Relaxed structures from a DFT study of F on Te's site at the coherent twin boundary on (111) in ZnTe (F-43m)

They can include metastable forms and reference structures, such as a clean host or a free molecule. Learned potentials proposed many of the starting structures, and made any amorphous part.

A guest at one site (FTe119Zn120, charge +1), relaxed in r2SCAN:
240
Lattice="12.9704 -7.4884 0 0 14.9769 0 0 0 35.3345" pbc="T T T"
Te 10.794 -3.744 2.629
Te 4.321 -0.046 2.613
Te 8.667 -0.01 2.599
Te 12.964 0.014 2.629
Te 10.808 3.749 2.628
Te 2.107 3.777 2.62
Te 6.525 3.772 2.613
Te 4.319 7.508 2.626
Te 8.623 7.481 2.643
Te 12.952 7.484 2.626
Te 6.481 11.233 2.628
Te 2.157 11.259 2.643
Zn 4.314 2.503 2.92
Zn 12.931 -5.015 3.514
Zn 10.821 -1.254 3.518
Zn 6.53 -1.247 3.478
Zn 8.67 2.459 3.478
Zn 10.788 6.244 3.521
Zn 2.163 6.288 3.514
Zn 0.002 9.997 3.522
Zn 4.312 10.003 3.521
Zn 8.639 9.979 3.522
Zn 6.455 6.269 3.556
Zn 2.123 13.743 3.556
Te 6.474 -1.295 6.137
Te 8.682 2.531 6.137
Te 12.959 -4.95 6.152
Te 10.768 -1.223 6.161
Te 2.223 -1.057 6.19
Te 6.352 6.094 6.19
Te 2.121 6.231 6.152
Te 10.799 6.24 6.165
Te 8.619 9.924 6.168
Te 0.039 10.041 6.168
Te 4.321 9.995 6.165
F 3.655 2.884 6.699
Zn 12.915 -2.463 7.049
Zn 8.646 -2.556 7.058
Zn 10.861 1.281 7.058
Zn 2.231 1.529 7.102
Zn 4.117 4.794 7.102
Zn 8.615 5.031 7.079
Zn 6.435 8.647 7.053
Zn 2.173 8.734 7.061
Zn 10.817 8.73 7.061
Zn 4.275 12.492 7.079
Zn 0.054 12.572 7.053
Zn 6.976 0.966 7.262
Te 10.82 -6.24 9.709
Te 8.651 -2.507 9.707
Te 12.964 -2.492 9.701
Te 2.176 1.265 9.723
Te 10.821 1.252 9.707
Te 4.317 4.973 9.723
Te 8.655 4.993 9.72
Te 2.168 8.727 9.708
Te 6.486 8.721 9.703
Te 0.015 12.49 9.703
Te 4.328 12.475 9.72
Te 6.491 1.246 9.772
Zn 6.494 -1.28 10.629
Zn 2.17 -1.249 10.605
Zn 10.809 -1.248 10.604
Zn 0.001 2.509 10.609
Zn 8.68 2.505 10.629
Zn 2.152 6.234 10.609
Zn 6.491 6.235 10.605
Zn 10.824 6.245 10.606
Zn 0.015 9.991 10.6
Zn 4.328 9.97 10.606
Zn 8.65 9.97 10.6
Zn 4.288 2.518 10.651
Te 2.167 -1.245 13.241
Te 10.813 -1.25 13.24
Te 0.007 2.496 13.244
Te 2.166 6.235 13.244
Te 6.486 6.235 13.241
Te 10.816 6.238 13.242
Te 0.01 9.984 13.237
Te 4.33 9.98 13.242
Te 8.653 9.977 13.237
Te 6.494 -1.259 13.258
Te 4.341 2.486 13.271
Te 8.661 2.494 13.258
Zn 10.812 -3.747 14.128
Zn 0.004 0 14.132
Zn 4.329 -0.015 14.143
Zn 8.657 -0.005 14.139
Zn 2.167 3.741 14.136
Zn 6.502 3.747 14.143
Zn 10.826 3.745 14.136
Zn 0.004 7.487 14.128
Zn 4.326 7.485 14.132
Zn 8.651 7.482 14.127
Zn 2.169 11.232 14.127
Zn 6.493 11.218 14.136
Te 10.812 -3.747 16.768
Te 0.005 -0.002 16.771
Te 4.329 -0.006 16.78
Te 8.653 -0.004 16.776
Te 2.167 3.741 16.774
Te 6.493 3.742 16.78
Te 10.817 3.742 16.774
Te 0.004 7.486 16.768
Te 4.327 7.485 16.771
Te 8.651 7.484 16.768
Te 2.167 11.231 16.768
Te 6.491 11.226 16.774
Zn 10.812 -6.243 17.654
Zn 8.652 -2.501 17.658
Zn 2.165 1.245 17.658
Zn 6.491 1.244 17.66
Zn 10.815 1.245 17.658
Zn 0.003 4.99 17.654
Zn 4.328 4.99 17.658
Zn 8.655 4.991 17.659
Zn 2.165 8.734 17.654
Zn 6.49 8.73 17.657
Zn 0.008 12.479 17.657
Zn 4.329 12.473 17.659
Te 10.811 -6.243 20.297
Te 8.65 -2.5 20.3
Te 2.165 1.245 20.301
Te 6.488 1.245 20.302
Te 10.812 1.245 20.3
Te 0.002 4.99 20.297
Te 4.326 4.99 20.301
Te 8.651 4.99 20.301
Te 2.164 8.734 20.297
Te 6.488 8.733 20.3
Te 0.004 12.479 20.3
Te 4.327 12.476 20.301
Zn 2.165 -1.251 21.181
Zn 6.488 -1.252 21.181
Zn 10.811 -1.251 21.18
Zn 0.002 2.494 21.179
Zn 4.326 2.494 21.182
Zn 8.651 2.494 21.181
Zn 2.164 6.238 21.179
Zn 6.488 6.237 21.181
Zn 10.813 6.239 21.181
Zn 0.004 9.982 21.18
Zn 4.326 9.98 21.181
Zn 8.65 9.981 21.18
Te 6.486 -1.25 23.827
Te 2.163 -1.25 23.827
Te 10.81 -1.25 23.826
Te 0.001 2.495 23.825
Te 4.324 2.495 23.828
Te 8.648 2.495 23.827
Te 2.162 6.239 23.825
Te 6.486 6.239 23.827
Te 10.81 6.24 23.826
Te 0.001 9.983 23.826
Te 4.324 9.982 23.826
Te 8.648 9.983 23.826
Zn 10.809 -3.746 24.709
Zn 0.001 -0.001 24.709
Zn 4.324 -0.001 24.709
Zn 8.648 -0.002 24.708
Zn 2.161 3.743 24.71
Zn 6.486 3.743 24.709
Zn 10.81 3.743 24.709
Zn 0.001 7.487 24.709
Zn 4.324 7.486 24.709
Zn 8.648 7.487 24.709
Zn 2.163 11.231 24.709
Zn 6.486 11.23 24.709
Te 6.484 -3.745 27.369
Te 10.807 -3.744 27.369
Te -0.001 0.001 27.369
Te 4.322 0.001 27.369
Te 8.645 0.001 27.368
Te 2.159 3.746 27.371
Te 6.483 3.744 27.369
Te 10.808 3.745 27.369
Te -0.001 7.489 27.369
Te 4.322 7.488 27.369
Te 8.646 7.488 27.369
Te 2.161 11.234 27.369
Zn 8.646 -4.993 28.247
Zn 2.16 -1.247 28.248
Zn 6.484 -1.248 28.246
Zn 10.807 -1.247 28.245
Zn 4.321 2.497 28.247
Zn 8.646 2.497 28.246
Zn 6.483 6.241 28.248
Zn 10.808 6.242 28.247
Zn 0 9.985 28.247
Zn 4.322 9.984 28.247
Zn 12.968 -4.992 28.25
Zn 2.16 6.242 28.251
Te 12.964 -4.991 30.903
Te 2.158 -1.246 30.9
Te 6.482 -1.247 30.897
Te 10.803 -1.245 30.896
Te 4.318 2.5 30.899
Te 8.644 2.499 30.897
Te 12.969 2.499 30.899
Te 2.157 6.245 30.903
Te 6.481 6.243 30.9
Te 10.808 6.244 30.899
Te 4.32 9.984 30.899
Te 8.644 9.984 30.899
Zn 8.643 -2.497 31.767
Zn 12.964 -2.492 31.767
Zn 2.157 1.251 31.77
Zn 6.481 1.251 31.762
Zn 10.807 1.252 31.767
Zn 4.319 4.996 31.77
Zn 8.646 4.996 31.764
Zn 12.967 4.994 31.773
Zn 2.158 8.742 31.779
Zn 6.483 8.739 31.773
Zn 10.802 8.738 31.779
Zn 4.32 12.48 31.764
Te 8.641 -2.497 34.422
Te 12.953 -2.485 34.425
Te 2.153 1.252 34.43
Te 6.48 1.252 34.422
Te 10.808 1.255 34.423
Te 4.317 4.999 34.431
Te 8.652 5.001 34.421
Te 12.966 4.996 34.43
Te 2.156 8.748 34.437
Te 6.48 8.74 34.43
Te 10.797 8.737 34.437
Te 4.319 12.472 34.422
Zn 6.484 -3.742 35.305
Zn 10.799 -3.744 35.307
Zn 4.319 -0.013 35.267
Zn 8.648 0 35.275
Zn 12.966 0.01 35.307
Zn 10.807 3.746 35.305
Zn 2.14 3.758 35.276
Zn 6.494 3.756 35.267
Zn 4.318 7.499 35.303
Zn 8.633 7.491 35.319
Zn 12.96 7.489 35.303
Zn 2.154 11.245 35.319

A guest at one site (FTe119Zn120, charge +1), relaxed in r2SCAN:
240
Lattice="12.9704 -7.4884 0 0 14.9769 0 0 0 35.3345" pbc="T T T"
Te 10.81 -3.77 2.63
Te 4.325 -0.021 2.633
Te 8.65 -0.023 2.629
Te 2.163 3.721 2.636
Te 6.486 3.721 2.636
Te 10.81 3.718 2.631
Te 0.014 7.457 2.639
Te 4.325 7.465 2.637
Te 8.635 7.457 2.639
Te 2.163 11.212 2.629
Te 6.486 11.212 2.63
Te -0.001 14.954 2.629
Zn 6.488 -1.269 3.506
Zn 10.813 -1.272 3.498
Zn 0.002 2.471 3.508
Zn 4.325 2.474 3.507
Zn 8.648 2.471 3.508
Zn 2.176 6.209 3.531
Zn 6.473 6.209 3.531
Zn 10.807 6.216 3.498
Zn 0.003 9.957 3.499
Zn 4.325 9.963 3.503
Zn 8.646 9.957 3.499
Zn 2.161 13.708 3.506
Te 6.488 -1.276 6.161
Te 10.813 -1.277 6.151
Te 0.006 2.466 6.166
Te 4.324 2.458 6.169
Te 8.643 2.466 6.165
Te 2.191 6.193 6.196
Te 6.458 6.193 6.196
Te 10.806 6.212 6.151
Te 0.006 9.947 6.154
Te 8.644 9.947 6.154
Te 4.325 9.956 6.157
Te 2.161 13.7 6.161
Zn 8.653 -2.531 7.019
Zn 2.169 1.217 7.048
Zn 6.48 1.218 7.048
Zn 10.81 1.218 7.029
Zn 0.003 4.967 7.029
Zn 8.646 4.967 7.029
Zn 12.966 4.957 7.019
Zn 2.168 8.702 7.037
Zn 6.481 8.702 7.037
Zn 10.809 8.707 7.029
Zn 4.325 12.451 7.035
Zn 4.324 4.912 7.143
Te 8.666 -2.549 9.682
Te 12.966 -2.511 9.699
Te 2.145 1.199 9.725
Te 6.503 1.199 9.725
Te 10.809 1.217 9.698
Te 12.952 4.939 9.683
Te 8.652 4.977 9.699
Te 2.174 8.692 9.705
Te 6.474 8.692 9.705
Te 10.809 8.705 9.699
Te 4.324 12.457 9.699
Te 4.324 4.816 9.851
Zn 12.963 -5.001 10.547
Zn 8.655 2.488 10.547
Zn 6.519 -1.306 10.555
Zn 10.799 -1.273 10.583
Zn 2.177 6.188 10.555
Zn 6.47 6.188 10.555
Zn 10.819 6.215 10.583
Zn 0.004 9.94 10.577
Zn 8.643 9.94 10.577
Zn 4.323 9.964 10.577
Zn 2.128 13.671 10.555
Zn 4.324 2.249 10.767
F 4.324 1.75 12.709
Te 8.632 -4.963 13.227
Te 12.933 -5.016 13.215
Te 2.144 -1.227 13.197
Te 6.503 -1.227 13.196
Te 10.818 -1.236 13.234
Te 8.685 2.473 13.214
Te 2.168 6.302 13.224
Te 6.479 6.302 13.223
Te 10.8 6.253 13.234
Te 0.015 10.014 13.227
Te 4.323 10.001 13.23
Zn 4.324 0.103 13.844
Zn 6.47 -3.713 14.123
Zn 10.78 -3.726 14.129
Zn 8.652 -0.022 14.146
Zn 12.951 0.052 14.135
Zn 10.837 3.763 14.129
Zn 8.666 7.54 14.134
Zn 12.965 7.466 14.147
Zn 2.176 11.264 14.123
Zn 4.324 7.537 14.176
Zn 1.675 4.034 14.321
Zn 6.972 4.034 14.32
Te 4.323 0.108 16.57
Te 12.963 -7.467 16.775
Te 6.483 -3.696 16.759
Te 10.811 -3.718 16.771
Te 8.654 0.021 16.774
Te 2.167 3.774 16.824
Te 6.48 3.774 16.824
Te 10.805 3.77 16.771
Te 0.001 7.525 16.774
Te 8.645 7.525 16.774
Te 4.323 7.551 16.793
Te 2.163 11.281 16.759
Zn 4.323 -2.389 17.573
Zn 2.177 1.23 17.636
Zn 6.469 1.229 17.636
Zn 10.808 -6.21 17.671
Zn 8.649 -2.473 17.666
Zn 12.946 -2.448 17.692
Zn 10.808 1.279 17.671
Zn 8.671 5.04 17.692
Zn 12.968 5.015 17.666
Zn 4.323 5.081 17.677
Zn 2.149 8.794 17.672
Zn 6.497 8.795 17.672
Te 4.323 -2.439 20.233
Te 10.81 -6.217 20.305
Te 8.646 -2.473 20.302
Te 12.968 -2.467 20.317
Te 2.169 1.268 20.274
Te 6.477 1.269 20.274
Te 10.807 1.272 20.305
Te 4.323 5.019 20.306
Te 8.648 5.021 20.317
Te 2.16 8.772 20.304
Te 6.486 8.772 20.304
Te 0 12.504 20.302
Zn 8.651 -4.966 21.197
Zn 2.168 -1.225 21.179
Zn 6.478 -1.225 21.179
Zn 10.8 -1.222 21.199
Zn 0.007 2.514 21.182
Zn 4.323 2.513 21.183
Zn 8.639 2.514 21.182
Zn 12.966 2.523 21.198
Zn 2.162 6.276 21.194
Zn 6.484 6.276 21.194
Zn 10.816 6.266 21.199
Zn 4.323 10.043 21.161
Te 8.648 -4.976 23.833
Te 2.164 -1.231 23.818
Te 6.482 -1.231 23.818
Te 10.807 -1.232 23.834
Te 0.005 2.51 23.822
Te 4.323 2.512 23.821
Te 8.641 2.51 23.822
Te 12.968 2.513 23.833
Te 2.162 6.26 23.83
Te 6.483 6.26 23.83
Te 10.809 6.256 23.834
Te 4.323 10.015 23.807
Zn 6.483 -3.726 24.718
Zn 10.813 -3.732 24.721
Zn 0.004 0.014 24.72
Zn 4.323 0.015 24.717
Zn 8.642 0.014 24.72
Zn 2.163 3.76 24.719
Zn 6.483 3.76 24.719
Zn 10.803 3.757 24.721
Zn -0.001 7.504 24.724
Zn 4.323 7.517 24.712
Zn 8.647 7.504 24.724
Zn 2.162 11.251 24.718
Te 6.485 -3.738 27.369
Te 10.811 -3.74 27.372
Te 0.002 0.005 27.371
Te 4.324 0.006 27.369
Te 8.646 0.005 27.371
Te 10.807 3.749 27.372
Te 2.163 3.751 27.37
Te 6.485 3.75 27.37
Te 0 7.494 27.375
Te 4.324 7.499 27.366
Te 8.647 7.494 27.374
Te 2.162 11.24 27.369
Zn 8.647 -4.986 28.26
Zn 2.163 -1.243 28.261
Zn 6.484 -1.243 28.26
Zn 10.808 -1.244 28.26
Zn 0.002 2.5 28.262
Zn 4.324 2.501 28.26
Zn 8.646 2.5 28.262
Zn 2.165 6.247 28.259
Zn 6.483 6.247 28.259
Zn 10.81 6.245 28.26
Zn 0.001 9.99 28.26
Zn 4.324 9.992 28.261
Te 6.486 -1.252 30.904
Te 10.809 -1.253 30.904
Te 0 2.491 30.906
Te 4.324 2.492 30.904
Te 8.648 2.491 30.906
Te 2.164 6.236 30.904
Te 6.485 6.236 30.903
Te 10.809 6.236 30.904
Te 0.001 9.98 30.904
Te 4.324 9.981 30.904
Te 8.647 9.98 30.904
Te 2.162 13.725 30.904
Zn 8.647 -2.501 31.785
Zn 2.163 1.243 31.786
Zn 6.486 1.243 31.786
Zn 10.811 1.242 31.788
Zn 0.001 4.987 31.785
Zn 4.324 4.987 31.787
Zn 8.647 4.987 31.785
Zn 2.163 8.731 31.786
Zn 6.485 8.731 31.786
Zn 10.807 8.73 31.787
Zn 0.001 12.476 31.785
Zn 4.324 12.476 31.786
Te 8.648 -2.51 34.434
Te 2.163 1.235 34.436
Te 6.486 1.235 34.435
Te 10.814 1.231 34.438
Te 0.001 4.977 34.435
Te 4.324 4.978 34.436
Te 8.647 4.977 34.435
Te 2.164 8.723 34.436
Te 6.484 8.723 34.436
Te 10.805 8.72 34.437
Te 0 12.467 34.434
Te 4.325 12.468 34.434
Zn 10.81 -3.761 35.312
Zn 4.324 -0.013 35.314
Zn 8.649 -0.014 35.311
Zn 2.163 3.73 35.316
Zn 6.486 3.73 35.316
Zn 10.809 3.728 35.312
Zn 0.007 7.47 35.319
Zn 4.324 7.472 35.317
Zn 8.642 7.47 35.319
Zn 2.163 11.219 35.312
Zn 6.486 11.219 35.312
Zn 0 14.963 35.311

A guest at one site (FTe119Zn120, charge +1), relaxed in r2SCAN:
240
Lattice="12.9704 -7.4884 0 0 14.9769 0 0 0 35.3345" pbc="T T T"
Te 10.804 -3.745 2.625
Te 4.321 -0.003 2.625
Te 8.645 -0.004 2.623
Te 12.964 -0.002 2.626
Te 2.158 3.742 2.625
Te 6.484 3.742 2.625
Te 10.81 3.743 2.624
Te 4.32 7.487 2.623
Te 8.647 7.489 2.624
Te 2.159 11.228 2.624
Te 6.481 11.227 2.626
Te -0.001 14.976 2.622
Zn 12.964 -4.994 3.493
Zn 6.484 -1.254 3.492
Zn 10.804 -1.251 3.502
Zn 4.32 2.494 3.488
Zn 8.649 2.493 3.488
Zn 2.157 6.24 3.492
Zn 6.484 6.242 3.487
Zn 10.809 6.24 3.494
Zn -0.001 9.981 3.502
Zn 4.319 9.981 3.502
Zn 8.644 9.984 3.502
Zn 2.158 13.723 3.493
Te 12.958 -4.992 6.15
Te 6.479 -1.259 6.148
Te 8.654 2.495 6.144
Te 2.15 6.239 6.148
Te 6.488 6.246 6.144
Te 10.813 6.242 6.15
Te 2.157 13.716 6.15
Te 8.643 -4.989 6.159
Te 10.8 -1.252 6.16
Te 4.318 2.492 6.158
Te 0.002 9.978 6.159
Te 4.317 9.977 6.159
Zn 8.638 -2.495 7.049
Zn 12.962 -2.498 7.033
Zn 2.138 1.233 7.007
Zn 6.5 1.237 6.998
Zn 10.811 1.244 7.036
Zn 4.322 5.009 6.999
Zn 8.65 4.993 7.007
Zn 12.965 4.984 7.038
Zn 2.159 8.727 7.049
Zn 6.483 8.739 7.036
Zn 10.799 8.735 7.038
Zn 4.319 12.473 7.033
Te 8.624 -2.488 9.718
Te 12.954 -2.492 9.7
Te 2.105 1.214 9.695
Te 6.533 1.219 9.688
Te 10.811 1.244 9.703
Te 4.324 5.047 9.689
Te 8.671 5.005 9.676
Te 12.967 4.98 9.705
Te 2.158 8.711 9.718
Te 6.483 8.739 9.703
Te 10.797 8.739 9.705
Te 4.32 12.463 9.7
Zn 4.318 2.492 9.964
Zn 8.641 -4.985 10.601
Zn 12.933 -4.968 10.597
Zn 6.456 -1.276 10.635
Zn 10.79 -1.25 10.599
Zn 8.674 2.536 10.558
Zn 2.124 6.227 10.635
Zn 6.534 6.243 10.558
Zn 10.825 6.249 10.599
Zn 0.004 9.974 10.601
Zn 4.313 9.968 10.599
Zn 2.165 13.683 10.597
Te 12.963 -5.031 13.234
Te 8.622 -4.931 13.245
Te 10.802 -1.247 13.242
Te 8.688 2.463 13.214
Te 10.775 6.221 13.242
Te 6.478 6.292 13.214
Te 0.041 9.931 13.245
Te 4.322 9.978 13.242
Te 2.125 13.742 13.234
Te 6.351 -1.102 13.269
Te 2.221 6.05 13.269
F 3.661 2.113 13.769
Zn 6.438 -3.654 14.125
Zn 10.819 -3.737 14.134
Zn 8.615 -0.04 14.144
Zn 10.866 3.717 14.131
Zn 0.055 7.401 14.125
Zn 4.273 7.48 14.144
Zn 12.922 7.46 14.132
Zn 8.652 7.551 14.131
Zn 2.173 11.238 14.134
Zn 4.12 0.204 14.178
Zn 2.238 3.465 14.178
Zn 6.977 4.028 14.325
Te 6.485 -3.724 16.765
Te 10.816 -3.746 16.773
Te 0.002 0.001 16.776
Te 4.31 0.035 16.793
Te 8.66 -0.004 16.776
Te 2.186 3.715 16.793
Te 6.482 3.743 16.824
Te 10.818 3.741 16.771
Te 0.018 7.478 16.765
Te 4.327 7.502 16.776
Te 8.649 7.498 16.771
Te 2.164 11.24 16.773
Zn 10.817 -6.239 17.669
Zn 4.322 -2.484 17.653
Zn 8.655 -2.501 17.667
Zn 2.15 1.241 17.721
Zn 6.504 1.214 17.678
Zn 10.829 1.244 17.658
Zn 0.01 4.985 17.653
Zn 4.303 5.025 17.678
Zn 8.676 5.009 17.684
Zn 2.161 8.746 17.667
Zn 6.491 8.756 17.659
Zn 0.005 12.487 17.669
Te 10.81 -6.237 20.306
Te 4.327 -2.486 20.295
Te 8.652 -2.494 20.304
Te 2.156 1.245 20.342
Te 10.817 1.246 20.297
Te 6.491 1.253 20.31
Te 0.01 4.99 20.295
Te 4.33 4.995 20.31
Te 8.657 4.998 20.313
Te 2.166 8.74 20.304
Te 6.488 8.745 20.297
Te 0.004 12.481 20.306
Zn 8.649 -4.99 21.193
Zn 12.964 -4.985 21.205
Zn 6.49 -1.249 21.192
Zn 10.818 -1.25 21.186
Zn 4.325 2.497 21.198
Zn 8.659 2.496 21.19
Zn 2.164 6.245 21.192
Zn 10.821 6.247 21.199
Zn 6.491 6.251 21.191
Zn 0.003 9.985 21.193
Zn 4.326 9.994 21.186
Zn 2.165 13.72 21.204
Te 8.648 -4.99 23.832
Te 2.165 -1.25 23.84
Te 6.488 -1.246 23.831
Te 10.813 -1.247 23.827
Te -0.001 2.5 23.841
Te 4.328 2.499 23.836
Te 8.652 2.498 23.829
Te 2.165 6.242 23.83
Te 6.489 6.244 23.829
Te 10.813 6.243 23.836
Te 0.003 9.985 23.832
Te 4.326 9.988 23.827
Zn 6.487 -3.743 24.721
Zn 10.807 -3.74 24.725
Zn 0.003 0.002 24.726
Zn 4.327 0.001 24.723
Zn 8.651 0.001 24.719
Zn 2.164 3.747 24.723
Zn 6.491 3.747 24.72
Zn 10.813 3.745 24.723
Zn 0.002 7.489 24.721
Zn 4.326 7.492 24.718
Zn 8.65 7.492 24.723
Zn 2.164 11.23 24.725
Te 6.486 -3.744 27.373
Te 10.809 -3.743 27.376
Te 0.002 0.001 27.377
Te 4.326 0.001 27.375
Te 8.649 0.001 27.371
Te 2.164 3.745 27.375
Te 6.488 3.745 27.372
Te 10.811 3.745 27.374
Te 0.001 7.488 27.373
Te 4.325 7.49 27.371
Te 8.648 7.49 27.374
Te 2.163 11.232 27.376
Zn 8.647 -4.991 28.26
Zn 2.164 -1.248 28.26
Zn 6.488 -1.247 28.259
Zn 10.81 -1.247 28.26
Zn 0.001 2.498 28.26
Zn 4.326 2.497 28.259
Zn 8.649 2.497 28.259
Zn 2.164 6.242 28.259
Zn 6.487 6.241 28.259
Zn 10.81 6.241 28.26
Zn 0.001 9.984 28.26
Zn 4.325 9.984 28.26
Te 8.647 -4.993 30.904
Te 2.163 -1.249 30.904
Te 6.486 -1.249 30.903
Te 10.808 -1.248 30.905
Te 0 2.496 30.904
Te 4.324 2.496 30.903
Te 8.647 2.496 30.903
Te 2.162 6.24 30.903
Te 6.485 6.24 30.903
Te 10.808 6.24 30.905
Te 0 9.984 30.904
Te 4.324 9.984 30.904
Zn 10.809 -6.241 31.781
Zn 4.324 -2.497 31.782
Zn 8.647 -2.497 31.781
Zn 2.162 1.248 31.78
Zn 6.485 1.247 31.78
Zn 10.808 1.248 31.781
Zn 0 4.992 31.782
Zn 4.323 4.992 31.781
Zn 8.647 4.991 31.782
Zn 2.161 8.736 31.781
Zn 6.485 8.735 31.781
Zn 0 12.48 31.78
Te 10.808 -6.241 34.43
Te 8.645 -2.498 34.431
Te 12.969 -2.497 34.432
Te 2.161 1.247 34.43
Te 6.484 1.246 34.431
Te 10.807 1.247 34.431
Te 4.322 4.991 34.431
Te 8.646 4.991 34.432
Te 2.159 8.735 34.431
Te 6.484 8.734 34.431
Te 0 12.479 34.43
Te 4.323 12.479 34.432
Zn 10.807 -3.745 35.306
Zn 0 -0.001 35.303
Zn 4.322 -0.001 35.305
Zn 8.646 -0.002 35.304
Zn 12.968 -0.001 35.307
Zn 2.161 3.743 35.305
Zn 6.484 3.742 35.305
Zn 10.809 3.743 35.305
Zn 4.321 7.488 35.304
Zn 8.647 7.488 35.305
Zn 2.16 11.23 35.305
Zn 6.484 11.23 35.307
